Relaxed structures from a DFT study of Al(CH3)2ClF adsorbed on Al-terminated RuAl(100)

They can include metastable forms and reference structures, such as a clean host or a free molecule. Learned potentials proposed many of the starting structures, and made any amorphous part.

A slab (Al49C2ClFH6Ru36), relaxed in rev-vdW-DF2 with the first 48 atoms held:
95
Lattice="10.7907 0 0 -4.1503 9.9606 0 0 0 27.5" pbc="T T F"
Al 0 0 6
Al 4.15 0.83 6
Al 8.3 1.66 6
Al 1.66 2.49 6
Al 5.81 3.32 6
Al -0.83 4.15 6
Al 3.32 4.98 6
Al 7.471 5.81 6
Al 0.83 6.64 6
Al 4.98 7.471 6
Al -1.66 8.3 6
Al 2.49 9.131 6
Ru 2.075 0.415 7.496
Ru 6.225 1.245 7.496
Ru -0.415 2.075 7.496
Ru 3.735 2.905 7.496
Ru 7.886 3.735 7.496
Ru 1.245 4.565 7.496
Ru 5.395 5.395 7.496
Ru -1.245 6.225 7.496
Ru 2.905 7.056 7.496
Ru 7.055 7.886 7.496
Ru 0.415 8.716 7.496
Ru 4.565 9.546 7.496
Al 0 0 8.993
Al 4.15 0.83 8.993
Al 8.3 1.66 8.993
Al 1.66 2.49 8.993
Al 5.81 3.32 8.993
Al -0.83 4.15 8.993
Al 3.32 4.98 8.993
Al 7.471 5.81 8.993
Al 0.83 6.64 8.993
Al 4.98 7.471 8.993
Al -1.66 8.3 8.993
Al 2.49 9.131 8.993
Ru 2.075 0.415 10.489
Ru 6.225 1.245 10.489
Ru -0.415 2.075 10.489
Ru 3.735 2.905 10.489
Ru 7.886 3.735 10.489
Ru 1.245 4.565 10.489
Ru 5.395 5.395 10.489
Ru -1.245 6.225 10.489
Ru 2.905 7.056 10.489
Ru 7.055 7.886 10.489
Ru 0.415 8.716 10.489
Ru 4.565 9.546 10.489
Al 0.009 0.011 11.965
Al 4.143 0.826 11.97
Al 8.312 1.661 11.955
Al 1.655 2.522 12.01
Al 5.793 3.316 11.955
Al -0.794 4.159 12.005
Al 3.283 4.972 12.006
Al 7.485 5.818 11.955
Al 0.835 6.608 12.009
Al 4.971 7.468 11.958
Al -1.654 8.304 11.971
Al 2.482 9.119 11.963
Ru 2.074 0.424 13.539
Ru 6.23 1.238 13.497
Ru -0.405 2.087 13.531
Ru 3.725 2.907 13.531
Ru 7.873 3.731 13.474
Ru 5.41 5.401 13.489
Ru -1.234 6.223 13.532
Ru 2.894 7.044 13.529
Ru 7.051 7.894 13.504
Ru 0.417 8.706 13.539
Ru 4.566 9.546 13.486
Ru 1.234 4.562 13.828
Al 10.775 0.009 14.779
Al 4.164 0.837 14.777
Al 8.306 1.66 14.76
Al 5.817 3.315 14.759
Al 7.473 5.811 14.759
Al 4.973 7.478 14.765
Al -1.671 8.292 14.781
Al 2.508 9.125 14.774
Al -0.972 4.124 14.904
Al 3.46 5.005 14.881
Al 1.673 2.415 14.952
Al 0.813 6.714 14.952
Al 1.315 4.579 16.477
F 3.185 4.951 16.688
Cl -1.049 4.11 17.222
H 2.731 2.285 17.301
C 1.719 2.716 17.327
C 0.974 6.456 17.325
H 1.745 7.241 17.302
H 0.963 1.926 17.438
H -0.027 6.898 17.434
H 1.688 3.247 18.304
H 1.145 5.953 18.303

A slab (Al49C2ClFH6Ru36), relaxed in rev-vdW-DF2 with the first 48 atoms held:
95
Lattice="10.7907 0 0 -4.1503 9.9606 0 0 0 27.5" pbc="T T F"
Al 0 0 6
Al 4.15 0.83 6
Al 8.3 1.66 6
Al 1.66 2.49 6
Al 5.81 3.32 6
Al -0.83 4.15 6
Al 3.32 4.98 6
Al 7.471 5.81 6
Al 0.83 6.64 6
Al 4.98 7.471 6
Al -1.66 8.3 6
Al 2.49 9.131 6
Ru 2.075 0.415 7.496
Ru 6.225 1.245 7.496
Ru -0.415 2.075 7.496
Ru 3.735 2.905 7.496
Ru 7.886 3.735 7.496
Ru 1.245 4.565 7.496
Ru 5.395 5.395 7.496
Ru -1.245 6.225 7.496
Ru 2.905 7.056 7.496
Ru 7.055 7.886 7.496
Ru 0.415 8.716 7.496
Ru 4.565 9.546 7.496
Al 0 0 8.993
Al 4.15 0.83 8.993
Al 8.3 1.66 8.993
Al 1.66 2.49 8.993
Al 5.81 3.32 8.993
Al -0.83 4.15 8.993
Al 3.32 4.98 8.993
Al 7.471 5.81 8.993
Al 0.83 6.64 8.993
Al 4.98 7.471 8.993
Al -1.66 8.3 8.993
Al 2.49 9.131 8.993
Ru 2.075 0.415 10.489
Ru 6.225 1.245 10.489
Ru -0.415 2.075 10.489
Ru 3.735 2.905 10.489
Ru 7.886 3.735 10.489
Ru 1.245 4.565 10.489
Ru 5.395 5.395 10.489
Ru -1.245 6.225 10.489
Ru 2.905 7.056 10.489
Ru 7.055 7.886 10.489
Ru 0.415 8.716 10.489
Ru 4.565 9.546 10.489
Al 0.003 0.005 11.986
Al 4.142 0.829 11.974
Al 8.308 1.661 11.974
Al 1.658 2.486 11.987
Al 5.804 3.317 11.969
Al -0.828 4.142 11.974
Al 3.317 4.975 11.969
Al 7.471 5.816 11.968
Al 0.829 6.634 11.968
Al 4.983 7.475 11.968
Al -1.662 8.31 11.973
Al 2.496 9.134 11.969
Ru 6.226 1.245 13.525
Ru 3.723 2.902 13.54
Ru 7.876 3.741 13.525
Ru 1.247 4.554 13.538
Ru 5.396 5.396 13.517
Ru -1.245 6.226 13.522
Ru 2.905 7.056 13.516
Ru 7.053 7.897 13.531
Ru 0.423 8.709 13.523
Ru 4.578 9.548 13.537
Ru 2.059 0.426 13.559
Ru -0.401 2.065 13.553
Al 4.145 0.822 14.784
Al 8.31 1.665 14.788
Al 5.796 3.317 14.793
Al -0.834 4.141 14.785
Al 3.322 4.984 14.787
Al 7.468 5.825 14.791
Al 0.832 6.629 14.792
Al 4.981 7.47 14.787
Al -1.66 8.309 14.783
Al 2.502 9.133 14.792
Al 1.659 2.495 14.923
Al 6.64 9.956 14.922
F 1.646 2.5 16.783
Cl 6.574 9.902 17.36
H -0.714 9.804 17.534
Al 1.49 1.413 18.221
C 3.195 0.466 18.414
H 4.033 1.168 18.558
H -0.331 2.922 19.226
H -0.96 9.751 19.285
C 0.584 2.442 19.611
H 1.229 3.239 20.013
H 0.284 1.81 20.462

A slab (Al49C2ClFH6Ru36), relaxed in rev-vdW-DF2 with the first 48 atoms held:
95
Lattice="10.7907 0 0 -4.1503 9.9606 0 0 0 27.5" pbc="T T F"
Al 0 0 6
Al 4.15 0.83 6
Al 8.3 1.66 6
Al 1.66 2.49 6
Al 5.81 3.32 6
Al -0.83 4.15 6
Al 3.32 4.98 6
Al 7.471 5.81 6
Al 0.83 6.64 6
Al 4.98 7.471 6
Al -1.66 8.3 6
Al 2.49 9.131 6
Ru 2.075 0.415 7.496
Ru 6.225 1.245 7.496
Ru -0.415 2.075 7.496
Ru 3.735 2.905 7.496
Ru 7.886 3.735 7.496
Ru 1.245 4.565 7.496
Ru 5.395 5.395 7.496
Ru -1.245 6.225 7.496
Ru 2.905 7.056 7.496
Ru 7.055 7.886 7.496
Ru 0.415 8.716 7.496
Ru 4.565 9.546 7.496
Al 0 0 8.993
Al 4.15 0.83 8.993
Al 8.3 1.66 8.993
Al 1.66 2.49 8.993
Al 5.81 3.32 8.993
Al -0.83 4.15 8.993
Al 3.32 4.98 8.993
Al 7.471 5.81 8.993
Al 0.83 6.64 8.993
Al 4.98 7.471 8.993
Al -1.66 8.3 8.993
Al 2.49 9.131 8.993
Ru 2.075 0.415 10.489
Ru 6.225 1.245 10.489
Ru -0.415 2.075 10.489
Ru 3.735 2.905 10.489
Ru 7.886 3.735 10.489
Ru 1.245 4.565 10.489
Ru 5.395 5.395 10.489
Ru -1.245 6.225 10.489
Ru 2.905 7.056 10.489
Ru 7.055 7.886 10.489
Ru 0.415 8.716 10.489
Ru 4.565 9.546 10.489
Al 4.153 0.835 11.969
Al 8.299 1.668 11.974
Al 1.666 2.494 11.969
Al 5.813 3.324 11.988
Al -0.838 4.149 11.974
Al 3.329 4.981 11.974
Al 7.467 5.806 11.986
Al 0.824 6.637 11.969
Al 4.982 7.461 11.973
Al -1.662 8.296 11.968
Al 2.491 9.137 11.968
Al 6.64 9.956 11.968
Ru 2.075 0.415 13.517
Ru 6.224 1.256 13.539
Ru -0.406 2.07 13.525
Ru 3.747 2.909 13.54
Ru 1.244 4.566 13.525
Ru -1.258 6.223 13.538
Ru 2.897 7.062 13.522
Ru 7.058 7.874 13.53
Ru 0.415 8.715 13.516
Ru 4.566 9.546 13.522
Ru 7.872 3.746 13.554
Ru 5.411 5.385 13.559
Al 4.148 0.827 14.787
Al 8.304 1.669 14.785
Al 1.674 2.493 14.793
Al -0.84 4.145 14.788
Al 3.325 4.989 14.784
Al 0.818 6.639 14.792
Al 4.98 7.462 14.782
Al -1.661 8.302 14.787
Al 2.488 9.142 14.792
Al 6.643 9.946 14.791
Al 5.811 3.315 14.924
Al 7.47 5.815 14.923
F 5.824 3.311 16.785
Cl 7.531 5.87 17.361
H 4.03 5.999 17.501
Al 5.957 4.412 18.215
C 4.25 5.361 18.376
H 3.407 4.657 18.487
H 7.758 2.916 19.275
H 4.232 6.021 19.258
C 6.835 3.4 19.633
H 6.181 2.606 20.03
H 7.115 4.042 20.483

A slab (Al49C2ClFH6Ru36), relaxed in rev-vdW-DF2 with the first 48 atoms held:
95
Lattice="10.7907 0 0 -4.1503 9.9606 0 0 0 27.5" pbc="T T F"
Al 0 0 6
Al 4.15 0.83 6
Al 8.3 1.66 6
Al 1.66 2.49 6
Al 5.81 3.32 6
Al -0.83 4.15 6
Al 3.32 4.98 6
Al 7.471 5.81 6
Al 0.83 6.64 6
Al 4.98 7.471 6
Al -1.66 8.3 6
Al 2.49 9.131 6
Ru 2.075 0.415 7.496
Ru 6.225 1.245 7.496
Ru -0.415 2.075 7.496
Ru 3.735 2.905 7.496
Ru 7.886 3.735 7.496
Ru 1.245 4.565 7.496
Ru 5.395 5.395 7.496
Ru -1.245 6.225 7.496
Ru 2.905 7.056 7.496
Ru 7.055 7.886 7.496
Ru 0.415 8.716 7.496
Ru 4.565 9.546 7.496
Al 0 0 8.993
Al 4.15 0.83 8.993
Al 8.3 1.66 8.993
Al 1.66 2.49 8.993
Al 5.81 3.32 8.993
Al -0.83 4.15 8.993
Al 3.32 4.98 8.993
Al 7.471 5.81 8.993
Al 0.83 6.64 8.993
Al 4.98 7.471 8.993
Al -1.66 8.3 8.993
Al 2.49 9.131 8.993
Ru 2.075 0.415 10.489
Ru 6.225 1.245 10.489
Ru -0.415 2.075 10.489
Ru 3.735 2.905 10.489
Ru 7.886 3.735 10.489
Ru 1.245 4.565 10.489
Ru 5.395 5.395 10.489
Ru -1.245 6.225 10.489
Ru 2.905 7.056 10.489
Ru 7.055 7.886 10.489
Ru 0.415 8.716 10.489
Ru 4.565 9.546 10.489
Al 0.003 0.004 11.968
Al 4.148 0.838 11.974
Al 8.305 1.663 11.968
Al 1.663 2.495 11.986
Al 5.802 3.319 11.974
Al -0.821 4.152 11.973
Al 3.317 4.976 11.988
Al 7.465 5.807 11.968
Al 0.832 6.632 11.974
Al 4.977 7.466 11.969
Al -1.659 8.307 11.969
Al 2.489 9.124 11.969
Ru 2.073 0.428 13.537
Ru 6.234 1.239 13.525
Ru -0.404 2.077 13.531
Ru 7.886 3.735 13.523
Ru 5.384 5.393 13.539
Ru -1.254 6.231 13.522
Ru 2.907 7.043 13.54
Ru 7.056 7.886 13.516
Ru 0.415 8.716 13.525
Ru 4.565 9.546 13.517
Ru 3.72 2.914 13.553
Ru 1.261 4.555 13.559
Al -0.001 0 14.787
Al 4.151 0.841 14.788
Al 8.315 1.663 14.791
Al 5.803 3.313 14.786
Al -0.822 4.154 14.783
Al 7.459 5.809 14.792
Al 0.825 6.633 14.784
Al 4.982 7.473 14.787
Al -1.663 8.312 14.792
Al 2.493 9.117 14.793
Al 1.656 2.489 14.923
Al 3.325 4.981 14.924
F 3.333 4.971 16.784
Cl 1.631 2.409 17.361
H 0.187 5.609 17.514
Al 2.381 4.416 18.22
C 0.849 5.626 18.399
H 1.175 6.67 18.544
H 4.465 3.325 19.254
H 0.221 5.364 19.266
C 3.667 3.988 19.624
H 4.151 4.895 20.021
H 3.19 3.478 20.476

A slab (Al49C2ClFH6Ru36), relaxed in rev-vdW-DF2 with the first 48 atoms held:
95
Lattice="10.7907 0 0 -4.1503 9.9606 0 0 0 27.5" pbc="T T F"
Al 0 0 6
Al 4.15 0.83 6
Al 8.3 1.66 6
Al 1.66 2.49 6
Al 5.81 3.32 6
Al -0.83 4.15 6
Al 3.32 4.98 6
Al 7.471 5.81 6
Al 0.83 6.64 6
Al 4.98 7.471 6
Al -1.66 8.3 6
Al 2.49 9.131 6
Ru 2.075 0.415 7.496
Ru 6.225 1.245 7.496
Ru -0.415 2.075 7.496
Ru 3.735 2.905 7.496
Ru 7.886 3.735 7.496
Ru 1.245 4.565 7.496
Ru 5.395 5.395 7.496
Ru -1.245 6.225 7.496
Ru 2.905 7.056 7.496
Ru 7.055 7.886 7.496
Ru 0.415 8.716 7.496
Ru 4.565 9.546 7.496
Al 0 0 8.993
Al 4.15 0.83 8.993
Al 8.3 1.66 8.993
Al 1.66 2.49 8.993
Al 5.81 3.32 8.993
Al -0.83 4.15 8.993
Al 3.32 4.98 8.993
Al 7.471 5.81 8.993
Al 0.83 6.64 8.993
Al 4.98 7.471 8.993
Al -1.66 8.3 8.993
Al 2.49 9.131 8.993
Ru 2.075 0.415 10.489
Ru 6.225 1.245 10.489
Ru -0.415 2.075 10.489
Ru 3.735 2.905 10.489
Ru 7.886 3.735 10.489
Ru 1.245 4.565 10.489
Ru 5.395 5.395 10.489
Ru -1.245 6.225 10.489
Ru 2.905 7.056 10.489
Ru 7.055 7.886 10.489
Ru 0.415 8.716 10.489
Ru 4.565 9.546 10.489
Al 0.009 0.001 11.974
Al 4.147 0.825 11.986
Al 8.294 1.656 11.969
Al 1.662 2.481 11.973
Al 5.808 3.316 11.968
Al -0.83 4.157 11.968
Al 3.319 4.975 11.968
Al 7.473 5.816 11.969
Al 0.828 6.649 11.974
Al 4.986 7.474 11.969
Al -1.658 8.305 11.988
Al 2.482 9.13 11.974
Ru 6.212 1.242 13.538
Ru -0.423 2.081 13.522
Ru 3.738 2.894 13.531
Ru 7.885 3.735 13.516
Ru 1.245 4.565 13.522
Ru 5.395 5.395 13.517
Ru -1.247 6.237 13.538
Ru 2.914 7.05 13.525
Ru 7.068 7.889 13.54
Ru 4.564 9.546 13.525
Ru 2.091 0.404 13.559
Ru 0.401 8.726 13.553
Al 0.005 0.008 14.784
Al 8.288 1.658 14.792
Al 1.66 2.482 14.783
Al 5.81 3.321 14.787
Al -0.832 4.161 14.792
Al 3.323 4.965 14.791
Al 7.469 5.807 14.787
Al 0.834 6.65 14.785
Al 4.994 7.473 14.793
Al 2.48 9.125 14.788
Al 4.15 0.835 14.923
Al -1.659 8.295 14.924
F -1.647 8.29 16.784
Cl 4.214 0.887 17.361
H 0.713 1.005 17.513
Al -1.503 9.385 18.217
C 0.941 0.374 18.39
H 6.739 9.632 18.514
H 0.931 1.04 19.268
H 0.301 7.879 19.255
C -0.616 8.365 19.625
H -1.269 7.572 20.025
H -0.326 9.002 20.474
